Relaxed structures from a DFT study of the intrinsic stacking fault on (111) in a random zinc-blende Ga0.25Al0.75As alloy

They can include metastable forms and reference structures, such as a clean host or a free molecule. Learned potentials proposed many of the starting structures, and made any amorphous part.

The alloy (54 Al, 72 As and 18 Ga atoms), relaxed in r2SCAN:
144
Lattice="12.0427 -6.9528 0 0 13.9057 0 0 -2.3176 19.692" pbc="T T T"
Al 10.036 -5.797 0.406
Al 4.02 -2.317 0.407
Al 8.032 -2.314 0.408
Ga 12.041 -2.316 0.409
Al 2.007 1.159 0.404
Al 6.023 1.159 0.408
Ga 10.038 1.154 0.408
Al 4.011 4.637 0.408
Al 8.027 4.635 0.407
Al 12.04 4.632 0.405
Ga 2.005 8.109 0.407
Al 6.02 8.113 0.407
As 10.035 -5.791 2.865
As 4.012 -2.316 2.865
As 8.029 -2.32 2.866
As 2.007 1.161 2.862
As 6.02 1.164 2.866
As 10.035 1.162 2.866
As 0 4.634 2.867
As 4.016 4.636 2.866
As 8.028 4.634 2.865
As 2.009 8.115 2.867
As 6.022 8.114 2.865
As 0.001 11.589 2.863
Al 8.028 -4.638 3.689
Al 2.005 -1.154 3.684
Ga 6.023 -1.157 3.685
Ga 10.034 -1.157 3.68
Al 0 2.314 3.683
Al 4.01 2.319 3.685
Al 8.028 2.316 3.686
Al 2.007 5.795 3.68
Al 6.024 5.797 3.684
Ga 10.035 5.796 3.686
Al 0 9.271 3.681
Al 4.017 9.273 3.683
As 8.028 -4.636 6.145
As 2.006 -1.162 6.14
As 6.019 -1.16 6.145
As 10.035 -1.163 6.142
As -0.001 2.318 6.141
As 4.017 2.315 6.143
As 8.027 2.316 6.143
As 2.008 5.792 6.139
As 6.021 5.792 6.142
As 10.036 5.79 6.144
As 0.001 9.267 6.14
As 4.012 9.267 6.142
Al 6.017 -3.479 6.96
Al 10.036 -3.48 6.962
Ga 0.001 0.002 6.959
Al 4.008 -0.001 6.96
Al 8.028 -0.002 6.957
Ga 2.009 3.472 6.961
Al 6.021 3.477 6.963
Al 10.036 3.471 6.961
Al 0 6.949 6.958
Al 4.015 6.949 6.962
Ga 8.03 6.951 6.96
Al 2.006 10.429 6.96
As 12.041 -6.952 9.418
As 6.021 -3.475 9.419
As 10.035 -3.473 9.419
As 4.016 0.002 9.418
As 8.027 0.002 9.417
As 2.006 3.477 9.419
As 6.024 3.477 9.419
As 10.037 3.478 9.419
As 0 6.953 9.416
As 4.014 6.955 9.418
As 8.03 6.956 9.421
As 2.005 10.426 9.417
Al 10.039 -5.79 10.24
Ga 4.01 -2.316 10.243
Al 8.027 -2.314 10.245
Ga 2.006 1.159 10.239
Al 6.02 1.16 10.247
Al 10.037 1.159 10.243
Al 0 4.639 10.243
Ga 4.013 4.633 10.242
Al 8.029 4.638 10.243
Al 2.005 8.108 10.245
Al 6.02 8.112 10.243
Al 0.004 11.591 10.243
As 10.037 -5.793 12.709
As 4.012 -2.319 12.713
As 8.031 -2.318 12.711
As 2.006 1.16 12.71
As 6.023 1.158 12.712
As 10.039 1.159 12.71
As 0 4.638 12.71
As 4.014 4.635 12.711
As 8.029 4.634 12.711
As 2.005 8.113 12.71
As 6.021 8.109 12.71
As 0.001 11.592 12.71
Al 6.022 -3.477 13.532
Al 10.04 -3.477 13.537
Ga 0.001 0.002 13.541
Al 4.015 0 13.534
Al 8.034 0 13.536
Ga 2.005 3.478 13.535
Al 6.021 3.475 13.535
Al 10.04 3.477 13.534
Ga 0.003 6.954 13.545
Al 4.008 6.954 13.534
Al 8.031 6.951 13.536
Al 2.002 10.43 13.534
As 6.022 -3.474 16.001
As 10.036 -3.478 16.003
As -0.001 -0.003 16.007
As 4.016 -0.001 16.002
As 8.031 0.002 16.003
As 2.007 3.476 16.004
As 6.02 3.478 16.003
As 10.035 3.476 16.002
As 0.001 6.953 16.01
As 4.011 6.955 16.002
As 8.027 6.952 16.004
As 2.008 10.429 16.003
Al 10.034 -5.796 16.822
Al 4.014 -2.318 16.823
Al 8.032 -2.315 16.821
Al 2.008 1.156 16.818
Al 6.023 1.16 16.822
Ga 10.039 1.16 16.828
Al -0.001 4.632 16.818
Al 4.011 4.639 16.82
Al 8.029 4.634 16.823
Ga 2.004 8.114 16.83
Al 6.019 8.114 16.82
Ga 0 11.582 16.826
As 10.035 -5.797 19.281
As 4.016 -2.318 19.28
As 8.028 -2.319 19.279
As 2.007 1.159 19.277
As 6.019 1.159 19.282
As 10.034 1.157 19.285
As 0.001 4.634 19.277
As 4.015 4.634 19.278
As 8.027 4.634 19.28
As 2.009 8.112 19.287
As 6.025 8.112 19.279
As 0 11.586 19.283

The alloy (54 Al, 72 As and 18 Ga atoms), relaxed in r2SCAN:
144
Lattice="12.0427 -6.9528 0 0 13.9057 0 2.0071 1.1588 19.692" pbc="T T T"
Al 8.033 -2.314 0.408
Ga 12.041 -2.316 0.409
Al 2.007 1.16 0.404
Al 6.023 1.159 0.408
Ga 10.038 1.155 0.408
Al 4.011 4.638 0.408
Al 8.028 4.635 0.407
Al 12.041 4.633 0.405
Ga 2.006 8.11 0.407
Al 6.02 8.114 0.407
Al 10.036 8.11 0.406
Al 4.02 11.589 0.407
As 8.027 -2.323 2.865
As 12.041 -2.322 2.867
As 2.005 1.158 2.862
As 6.018 1.161 2.866
As 10.034 1.159 2.867
As 4.014 4.634 2.865
As 8.026 4.631 2.865
As 12.042 4.633 2.863
As 2.007 8.113 2.867
As 6.02 8.112 2.865
As 10.034 8.112 2.865
As 4.011 11.587 2.865
Al 12.042 -4.641 3.683
Ga 6.022 -1.159 3.685
Ga 10.033 -1.159 3.68
Al 4.009 2.317 3.685
Al 8.027 2.314 3.686
Al 12.041 2.316 3.682
Al 2.006 5.793 3.68
Al 6.023 5.795 3.684
Ga 10.034 5.794 3.686
Al 4.016 9.271 3.683
Al 8.027 9.265 3.689
Al 2.003 12.749 3.684
As 12.043 -4.632 6.141
As 6.021 -1.158 6.145
As 10.037 -1.159 6.142
As 4.018 2.319 6.142
As 8.029 2.319 6.144
As 12.045 2.317 6.141
As 2.009 5.796 6.139
As 6.023 5.794 6.141
As 10.038 5.793 6.144
As 4.014 9.27 6.142
As 8.03 9.273 6.145
As 2.008 12.747 6.14
Al 10.037 -3.477 6.962
Al 4.009 0.002 6.959
Al 8.029 0 6.957
Al 12.044 -0.002 6.959
Ga 2.01 3.475 6.961
Al 6.022 3.48 6.963
Al 10.038 3.473 6.962
Al 4.017 6.951 6.962
Ga 8.032 6.954 6.959
Ga 12.045 6.957 6.96
Al 2.008 10.431 6.96
Al 6.019 10.429 6.96
As 10.034 -3.474 9.419
As 4.016 -0.001 9.417
As 8.026 0 9.418
As 12.042 0 9.417
As 2.005 3.477 9.419
As 6.022 3.475 9.42
As 10.035 3.477 9.419
As 4.013 6.953 9.418
As 8.029 6.955 9.42
As 12.041 6.952 9.419
As 2.005 10.425 9.417
As 6.021 10.429 9.418
Al 8.025 -2.316 10.245
Al 12.042 -2.317 10.244
Ga 2.009 1.159 10.238
Al 6.018 1.159 10.247
Al 10.035 1.158 10.243
Ga 4.011 4.634 10.242
Al 8.027 4.637 10.243
Al 12.047 4.634 10.243
Al 2.009 8.11 10.244
Al 6.017 8.11 10.243
Al 10.036 8.115 10.241
Ga 4.009 11.587 10.243
As 8.029 -2.319 12.712
As 12.044 -2.317 12.711
As 2.007 1.161 12.709
As 6.021 1.158 12.712
As 10.037 1.157 12.71
As 4.013 4.636 12.711
As 8.03 4.636 12.71
As 12.046 4.635 12.709
As 2.006 8.114 12.711
As 6.021 8.11 12.71
As 10.035 8.109 12.709
As 4.013 11.59 12.711
Al 10.038 -3.479 13.536
Al 4.011 0.002 13.533
Al 8.029 0 13.536
Al 12.046 0 13.538
Ga 2.008 3.476 13.537
Al 6.023 3.477 13.536
Al 10.04 3.476 13.534
Ga 4.011 6.955 13.538
Al 8.027 6.952 13.537
Al 12.046 6.953 13.533
Ga 2.011 10.432 13.542
Al 6.017 10.427 13.534
As 10.034 -3.478 16.003
As 4.014 0 16.002
As 8.03 0.003 16.004
As 12.043 -0.001 16.003
As 2.007 3.473 16.005
As 6.024 3.476 16.003
As 10.038 3.479 16.001
As 4.014 6.952 16.006
As 8.028 6.955 16.005
As 12.043 6.954 16.002
As 2.009 10.43 16.009
As 6.018 10.433 16.001
Al 8.027 -2.315 16.82
Al 12.042 -2.319 16.821
Ga 2.007 1.153 16.826
Al 6.021 1.159 16.822
Al 10.04 1.162 16.822
Al 4.015 4.633 16.818
Al 8.032 4.637 16.823
Ga 12.047 4.637 16.827
Al 2.006 8.11 16.818
Al 6.018 8.116 16.82
Al 10.036 8.111 16.823
Ga 4.01 11.591 16.83
As 8.033 -2.316 19.279
As 12.043 -2.319 19.28
As 2.008 1.158 19.284
As 6.023 1.16 19.28
As 10.036 1.159 19.279
As 4.015 4.636 19.278
As 8.027 4.637 19.282
As 12.042 4.635 19.283
As 2.008 8.112 19.277
As 6.022 8.112 19.279
As 10.035 8.112 19.28
As 4.016 11.59 19.288

The alloy (54 Al, 72 As and 18 Ga atoms), relaxed in r2SCAN:
144
Lattice="12.0427 -6.9528 0 0 13.9057 0 -2.0071 1.1588 19.6922" pbc="T T T"
Al 4.02 -2.316 0.407
Al 8.032 -2.313 0.408
Al 2.007 1.16 0.404
Al 6.022 1.159 0.408
Ga 10.037 1.155 0.408
Ga -0.002 4.637 0.409
Al 4.01 4.638 0.408
Al 8.026 4.636 0.406
Ga 2.005 8.11 0.407
Al 6.019 8.114 0.407
Al 10.035 8.11 0.406
Al -0.003 11.585 0.405
As 10.037 -5.794 2.865
As 4.014 -2.319 2.865
As 8.03 -2.322 2.866
As 2.008 1.158 2.862
As 6.021 1.161 2.866
As 10.037 1.16 2.867
As 0.002 4.631 2.866
As 4.017 4.634 2.865
As 8.029 4.631 2.864
As 2.011 8.112 2.867
As 6.024 8.112 2.865
As 0.003 11.585 2.863
Al 2.006 -1.157 3.684
Ga 6.024 -1.159 3.685
Ga 10.035 -1.159 3.68
Al 0.002 2.312 3.682
Al 4.011 2.317 3.685
Al 8.029 2.314 3.686
Al 2.008 5.793 3.68
Al 6.025 5.795 3.684
Ga 10.036 5.794 3.685
Al 0.001 9.269 3.682
Al 4.019 9.271 3.684
Al 8.03 9.266 3.688
As 8.026 -4.632 6.145
As 6.017 -1.157 6.145
As 10.034 -1.159 6.142
As -0.002 2.321 6.141
As 4.015 2.318 6.143
As 8.025 2.319 6.143
As 2.006 5.795 6.14
As 6.019 5.795 6.141
As 10.035 5.793 6.144
As 0 9.269 6.141
As 4.01 9.27 6.142
As 2.005 12.746 6.14
Al 10.035 -3.478 6.961
Ga 0 0.005 6.959
Al 4.006 0.002 6.96
Al 8.027 0 6.957
Ga 2.007 3.475 6.962
Al 6.019 3.48 6.963
Al 10.035 3.474 6.96
Al -0.001 6.951 6.958
Al 4.014 6.951 6.962
Ga 8.029 6.954 6.959
Al 2.005 10.431 6.961
Al 6.016 10.429 6.96
As 6.023 -3.476 9.419
As 10.035 -3.474 9.418
As 4.018 0 9.418
As 8.029 0.001 9.417
As 2.005 3.477 9.42
As 6.025 3.475 9.419
As 10.037 3.476 9.417
As 0 6.952 9.417
As 4.015 6.954 9.418
As 8.032 6.954 9.42
As 2.006 10.424 9.418
As -0.001 13.904 9.418
Al 10.038 -5.789 10.24
Ga 4.012 -2.318 10.243
Al 8.029 -2.316 10.245
Ga 2.009 1.157 10.238
Al 6.022 1.159 10.248
Al 10.038 1.159 10.242
Al -0.004 4.638 10.244
Ga 4.015 4.633 10.241
Al 8.031 4.636 10.242
Al 2.006 8.107 10.246
Al 6.021 8.111 10.243
Al 0.002 11.587 10.242
As 10.036 -5.792 12.709
As 8.031 -2.316 12.711
As 2.005 1.157 12.71
As 6.024 1.158 12.712
As 10.036 1.161 12.71
As -0.001 4.636 12.711
As 4.015 4.634 12.711
As 8.032 4.637 12.71
As 2.006 8.11 12.712
As 6.022 8.109 12.71
As -0.001 11.59 12.709
As 4.013 11.586 12.713
Al 6.024 -3.479 13.533
Ga 10.036 -3.476 13.544
Al 4.015 0 13.531
Al 8.033 0 13.539
Al 2.007 3.476 13.532
Al 6.027 3.477 13.533
Ga 10.038 3.478 13.543
Ga -0.003 6.954 13.542
Al 4.013 6.951 13.535
Al 8.033 6.954 13.536
Al 2.001 10.428 13.534
Al -0.004 13.906 13.534
As 10.034 -3.479 16.009
As 0.001 0.001 16.003
As 4.015 0.002 16.001
As 8.029 -0.001 16.004
As 2.01 3.475 16.001
As 6.023 3.479 16.001
As 10.036 3.477 16.01
As -0.001 6.953 16.008
As 4.013 6.954 16.003
As 8.028 6.953 16.004
As 2.004 10.433 16.001
As 6.019 10.428 16.002
Al 4.012 -2.315 16.82
Al 8.026 -2.319 16.822
Al 2.007 1.159 16.823
Al 6.025 1.162 16.821
Al 10.034 1.157 16.819
Al 0.001 4.632 16.818
Al 4.016 4.637 16.822
Ga 8.032 4.637 16.828
Al 2.004 8.116 16.82
Al 6.021 8.111 16.823
Ga 10.035 8.105 16.827
Ga -0.004 11.591 16.83
As 4.017 -2.315 19.279
As 8.027 -2.319 19.281
As 2.008 1.16 19.28
As 6.02 1.159 19.279
As 10.035 1.159 19.278
As 0 4.636 19.277
As 4.011 4.636 19.282
As 8.027 4.634 19.284
As 2.007 8.112 19.278
As 6.019 8.112 19.28
As 10.035 8.11 19.285
As 0.001 11.59 19.287

The alloy (54 Al, 72 As and 18 Ga atoms), relaxed in r2SCAN:
144
Lattice="12.0427 -6.9528 0 0 13.9057 0 2.0071 1.1588 19.6935" pbc="T T T"
Al 8.035 -2.312 0.406
Ga 12.041 -2.313 0.417
Al 2.006 1.161 0.403
Al 6.022 1.159 0.406
Ga 10.038 1.154 0.416
Al 4.009 4.639 0.407
Al 8.027 4.635 0.405
Al 12.04 4.631 0.405
Ga 2.005 8.108 0.414
Al 6.022 8.114 0.406
Al 10.037 8.111 0.405
Al 4.021 11.589 0.407
As 8.03 -2.321 2.864
As 12.043 -2.32 2.873
As 2.007 1.159 2.862
As 6.02 1.162 2.865
As 10.036 1.161 2.873
As 4.016 4.635 2.865
As 8.028 4.633 2.864
As 12.044 4.634 2.864
As 2.01 8.114 2.873
As 6.024 8.113 2.864
As 10.036 8.113 2.864
As 4.013 11.588 2.865
Al 12.043 -4.641 3.684
Ga 6.024 -1.158 3.685
Ga 10.033 -1.159 3.683
Al 4.011 2.317 3.685
Al 8.026 2.316 3.686
Al 12.043 2.318 3.686
Al 2.009 5.793 3.683
Al 6.024 5.796 3.684
Ga 10.035 5.795 3.687
Al 4.02 9.272 3.685
Al 8.029 9.267 3.688
Al 2.005 12.75 3.685
As 12.041 -4.635 6.142
As 6.017 -1.159 6.145
As 10.034 -1.161 6.145
As 4.015 2.316 6.142
As 8.025 2.317 6.144
As 12.042 2.315 6.145
As 2.007 5.793 6.142
As 6.02 5.793 6.142
As 10.036 5.791 6.145
As 4.011 9.268 6.143
As 8.027 9.271 6.144
As 2.005 12.744 6.142
Al 10.035 -3.479 6.963
Al 4.007 0 6.961
Al 8.026 -0.001 6.959
Al 12.042 -0.004 6.961
Ga 2.008 3.473 6.963
Al 6.019 3.479 6.964
Al 10.034 3.472 6.963
Al 4.015 6.95 6.964
Ga 8.029 6.953 6.961
Ga 12.043 6.956 6.962
Al 2.006 10.429 6.964
Al 6.017 10.427 6.961
As 10.036 -3.473 9.421
As 4.017 0.001 9.419
As 8.029 0.002 9.42
As 12.043 0.001 9.42
As 2.008 3.477 9.42
As 6.024 3.476 9.421
As 10.037 3.478 9.42
As 4.016 6.954 9.421
As 8.032 6.955 9.422
As 12.043 6.952 9.422
As 2.008 10.426 9.422
As 6.023 10.43 9.419
Al 8.027 -2.315 10.241
Al 12.044 -2.317 10.239
Ga 2.008 1.159 10.236
Al 6.021 1.16 10.243
Al 10.037 1.16 10.239
Ga 4.014 4.634 10.239
Al 8.029 4.638 10.239
Al 12.047 4.634 10.24
Al 2.007 8.108 10.241
Al 6.022 8.112 10.239
Al 10.04 8.117 10.237
Ga 4.013 11.589 10.24
As 8.029 -2.316 12.698
As 12.041 -2.317 12.696
As 2.006 1.155 12.697
As 6.02 1.159 12.699
As 10.033 1.158 12.697
As 4.015 4.635 12.698
As 8.028 4.637 12.697
As 12.042 4.636 12.698
As 2.008 8.112 12.698
As 6.023 8.112 12.697
As 10.035 8.109 12.696
As 4.012 11.588 12.7
Ga 12.046 -4.636 13.521
Al 6.019 -1.16 13.522
Al 10.036 -1.158 13.527
Al 4.009 2.317 13.521
Al 8.028 2.32 13.524
Ga 12.042 2.317 13.524
Ga 2.005 5.792 13.52
Al 6.021 5.796 13.523
Al 10.037 5.792 13.525
Al 4.015 9.271 13.524
Al 8.031 9.272 13.524
Al 2.004 12.744 13.52
As 12.044 -4.635 15.989
As 6.019 -1.161 15.989
As 10.035 -1.158 15.99
As 4.011 2.318 15.988
As 8.023 2.317 15.989
As 12.042 2.318 15.992
As 2.008 5.799 15.989
As 6.021 5.795 15.989
As 10.037 5.791 15.99
As 4.017 9.274 15.99
As 8.033 9.269 15.989
As 2.007 12.746 15.99
Al 8.028 -2.319 16.815
Al 12.047 -2.315 16.812
Ga 2.006 1.156 16.819
Al 6.015 1.156 16.814
Al 10.034 1.162 16.813
Al 4.011 4.637 16.813
Al 8.029 4.634 16.816
Ga 12.046 4.634 16.822
Al 2.009 8.118 16.81
Al 6.022 8.115 16.815
Al 10.041 8.107 16.813
Ga 4.011 11.589 16.827
As 8.034 -2.316 19.281
As 12.046 -2.317 19.281
As 2.007 1.156 19.285
As 6.021 1.159 19.28
As 10.037 1.162 19.28
As 4.011 4.638 19.281
As 8.025 4.637 19.283
As 12.041 4.631 19.288
As 2.007 8.112 19.28
As 6.021 8.114 19.281
As 10.037 8.112 19.279
As 4.016 11.587 19.292

The alloy (54 Al, 72 As and 18 Ga atoms), relaxed in r2SCAN:
144
Lattice="12.0427 -6.9528 0 0 13.9057 0 -2.0071 1.1588 19.6934" pbc="T T T"
Al 10.037 -5.795 0.405
Al 4.02 -2.317 0.406
Al 8.033 -2.312 0.407
Al 2.006 1.161 0.404
Al 6.021 1.159 0.406
Ga 10.037 1.154 0.416
Ga -0.002 4.64 0.417
Al 4.009 4.638 0.406
Al 8.025 4.635 0.406
Ga 2.005 8.109 0.415
Al 6.02 8.114 0.405
Al -0.002 11.584 0.405
As 10.035 -5.793 2.864
As 4.012 -2.317 2.865
As 8.028 -2.321 2.865
As 2.006 1.159 2.862
As 6.019 1.162 2.864
As 10.034 1.161 2.873
As -0.001 4.633 2.873
As 4.015 4.635 2.864
As 8.027 4.633 2.865
As 2.009 8.114 2.873
As 6.022 8.113 2.864
As 0 11.587 2.864
Al 2.005 -1.156 3.685
Ga 6.023 -1.157 3.685
Ga 10.032 -1.159 3.683
Al 0 2.312 3.685
Al 4.01 2.318 3.684
Al 8.025 2.316 3.687
Al 2.008 5.793 3.683
Al 6.023 5.797 3.684
Ga 10.035 5.795 3.687
Al 0 9.271 3.685
Al 4.019 9.272 3.685
Al 8.028 9.267 3.688
As 8.03 -4.635 6.144
As 6.02 -1.159 6.145
As 10.037 -1.161 6.145
As 0.001 2.318 6.143
As 4.018 2.316 6.142
As 8.028 2.317 6.145
As 2.01 5.793 6.142
As 6.023 5.793 6.142
As 10.039 5.791 6.145
As 0.003 9.268 6.145
As 4.014 9.268 6.143
As 2.007 12.744 6.142
Al 10.037 -3.479 6.964
Ga 0.002 0.003 6.963
Al 4.009 0 6.96
Al 8.028 -0.001 6.959
Ga 2.01 3.473 6.963
Al 6.021 3.479 6.964
Al 10.037 3.472 6.963
Al 0.001 6.949 6.961
Al 4.017 6.95 6.964
Ga 8.032 6.952 6.961
Al 2.008 10.429 6.963
Al 6.019 10.427 6.961
As 6.02 -3.476 9.419
As 10.033 -3.472 9.421
As 4.014 0.001 9.419
As 8.026 0.002 9.42
As 2.005 3.477 9.42
As 6.022 3.476 9.421
As 10.035 3.478 9.421
As -0.002 6.953 9.42
As 4.013 6.954 9.421
As 8.03 6.955 9.423
As 2.005 10.426 9.421
As -0.002 13.905 9.422
Al 10.038 -5.788 10.237
Ga 4.011 -2.316 10.24
Al 8.025 -2.314 10.241
Ga 2.007 1.159 10.236
Al 6.018 1.159 10.243
Al 10.035 1.16 10.24
Al 0 4.636 10.239
Ga 4.012 4.634 10.238
Al 8.027 4.637 10.239
Al 2.005 8.108 10.241
Al 6.019 8.112 10.239
Al 0.002 11.586 10.24
As 4.014 -2.319 12.7
As 8.031 -2.316 12.698
As 2.007 1.155 12.696
As 6.022 1.16 12.699
As 10.034 1.159 12.698
As -0.001 4.636 12.697
As 4.017 4.635 12.698
As 8.03 4.638 12.698
As 2.009 8.111 12.698
As 6.026 8.112 12.697
As 10.036 8.11 12.696
As -0.001 11.589 12.697
Al 8.033 -4.634 13.524
Al 6.022 -1.159 13.522
Al 10.038 -1.157 13.527
Ga 0.002 2.317 13.521
Al 4.011 2.318 13.52
Al 8.029 2.322 13.524
Ga 2.007 5.792 13.521
Al 6.023 5.796 13.523
Al 10.037 5.793 13.524
Ga 0.001 9.27 13.524
Al 4.017 9.268 13.523
Al 2.004 12.743 13.522
As 8.031 -4.634 15.99
As 6.021 -1.159 15.988
As 10.034 -1.153 15.991
As 0 2.318 15.99
As 4.01 2.316 15.987
As 8.027 2.321 15.99
As 2.008 5.794 15.99
As 6.023 5.792 15.989
As 10.036 5.793 15.991
As 0 9.272 15.992
As 4.02 9.269 15.988
As 2.006 12.744 15.988
Ga 10.037 -5.797 16.818
Al 8.031 -2.316 16.816
Al 2.003 1.154 16.813
Al 6.021 1.162 16.813
Al 10.034 1.166 16.814
Al -0.004 4.638 16.812
Al 4.016 4.633 16.813
Ga 8.031 4.635 16.825
Al 2.009 8.115 16.81
Al 6.028 8.108 16.816
Ga -0.002 11.587 16.823
Al 4.014 11.587 16.815
As 4.019 -2.316 19.281
As 8.03 -2.316 19.284
As 2.006 1.159 19.279
As 6.021 1.162 19.28
As 10.035 1.16 19.283
As -0.003 4.637 19.28
As 4.01 4.637 19.281
As 8.026 4.632 19.289
As 2.006 8.113 19.278
As 6.022 8.112 19.281
As 10.036 8.109 19.285
As 0.002 11.586 19.29

The alloy (54 Al, 72 As and 18 Ga atoms), relaxed in r2SCAN:
144
Lattice="12.0427 -6.9528 0 0 13.9057 0 0 -2.3176 19.692" pbc="T T T"
Al 10.036 -5.795 0.406
Al 4.019 -2.318 0.407
Al 8.034 -2.313 0.408
Ga 12.041 -2.314 0.418
Al 2.006 1.16 0.405
Al 6.022 1.159 0.409
Ga 10.039 1.154 0.416
Al 4.009 4.638 0.408
Al 8.026 4.635 0.407
Al 12.041 4.631 0.405
Ga 2.004 8.109 0.414
Al 6.02 8.114 0.408
As 10.035 -5.793 2.865
As 4.012 -2.319 2.866
As 8.029 -2.322 2.866
As 2.006 1.159 2.863
As 6.019 1.161 2.867
As 10.035 1.159 2.872
As 0 4.632 2.874
As 4.016 4.634 2.866
As 8.028 4.631 2.866
As 2.009 8.113 2.873
As 6.022 8.111 2.866
As 0.001 11.586 2.863
Al 8.028 -4.64 3.69
Al 2.005 -1.156 3.684
Ga 6.023 -1.159 3.686
Ga 10.033 -1.159 3.684
Al 0 2.312 3.685
Al 4.01 2.317 3.686
Al 8.027 2.315 3.688
Al 2.008 5.793 3.684
Al 6.024 5.795 3.686
Ga 10.035 5.795 3.686
Al 0 9.27 3.685
Al 4.019 9.271 3.686
As 8.028 -4.632 6.146
As 2.006 -1.158 6.141
As 6.019 -1.157 6.146
As 10.035 -1.159 6.145
As -0.001 2.321 6.143
As 4.016 2.319 6.144
As 8.027 2.32 6.145
As 2.008 5.796 6.143
As 6.021 5.795 6.143
As 10.037 5.794 6.144
As 0.001 9.271 6.143
As 4.012 9.271 6.144
Al 6.018 -3.476 6.962
Al 10.036 -3.477 6.965
Ga 0.001 0.004 6.962
Al 4.008 0.002 6.961
Al 8.028 0.001 6.96
Ga 2.009 3.475 6.964
Al 6.02 3.48 6.966
Al 10.036 3.475 6.962
Al 0 6.951 6.96
Al 4.016 6.952 6.965
Ga 8.031 6.954 6.962
Al 2.007 10.432 6.963
As 6.022 -3.478 9.42
As 10.035 -3.476 9.422
As -0.001 -0.003 9.421
As 4.017 -0.001 9.42
As 8.027 -0.001 9.42
As 2.007 3.474 9.421
As 6.023 3.473 9.423
As 10.036 3.476 9.419
As -0.001 6.95 9.419
As 4.014 6.951 9.422
As 8.03 6.953 9.423
As 2.007 10.423 9.42
Al 10.039 -5.791 10.236
Ga 4.012 -2.318 10.24
Al 8.026 -2.317 10.241
Ga 2.007 1.156 10.235
Al 6.02 1.158 10.244
Al 10.037 1.158 10.238
Al 0 4.634 10.239
Ga 4.013 4.632 10.239
Al 8.028 4.636 10.239
Al 2.005 8.106 10.24
Al 6.02 8.11 10.239
Al 0.003 11.584 10.238
As 10.034 -5.795 12.695
As 4.014 -2.317 12.7
As 8.031 -2.315 12.699
As 12.041 -2.316 12.696
As 2.009 1.156 12.696
As 6.023 1.162 12.7
As 10.035 1.159 12.696
As 4.015 4.637 12.699
As 8.028 4.639 12.697
As 2.008 8.113 12.696
As 6.022 8.114 12.697
As -0.001 11.589 12.695
Al 8.03 -4.632 13.523
Al 2.003 -1.162 13.52
Al 6.022 -1.157 13.521
Al 10.038 -1.155 13.525
Ga 0.002 2.318 13.517
Al 4.012 2.319 13.52
Al 8.033 2.321 13.523
Ga 2.005 5.796 13.521
Al 6.021 5.798 13.521
Al 10.038 5.793 13.524
Ga 0 9.269 13.522
Al 4.012 9.27 13.523
As 8.029 -4.634 15.989
As 2.007 -1.159 15.988
As 6.019 -1.16 15.989
As 10.036 -1.157 15.99
As 0 2.321 15.988
As 4.014 2.318 15.988
As 8.03 2.318 15.99
As 2.007 5.795 15.99
As 6.024 5.793 15.989
As 10.036 5.794 15.99
As 0 9.27 15.99
As 4.013 9.271 15.989
Al 10.039 -5.793 16.812
Al 4.01 -2.319 16.815
Al 8.029 -2.314 16.814
Al 2.004 1.16 16.812
Al 6.023 1.158 16.814
Ga 10.038 1.158 16.821
Al -0.001 4.64 16.809
Al 4.015 4.638 16.813
Al 8.032 4.633 16.815
Ga 2.006 8.11 16.818
Al 6.02 8.111 16.814
Ga 0.001 11.587 16.818
As 10.038 -5.793 19.282
As 4.014 -2.317 19.281
As 8.029 -2.316 19.281
As 2.004 1.161 19.281
As 6.018 1.159 19.282
As 10.034 1.155 19.287
As 0.001 4.634 19.28
As 4.013 4.637 19.281
As 8.028 4.635 19.281
As 2.009 8.11 19.287
As 6.026 8.113 19.282
As 0 11.585 19.284
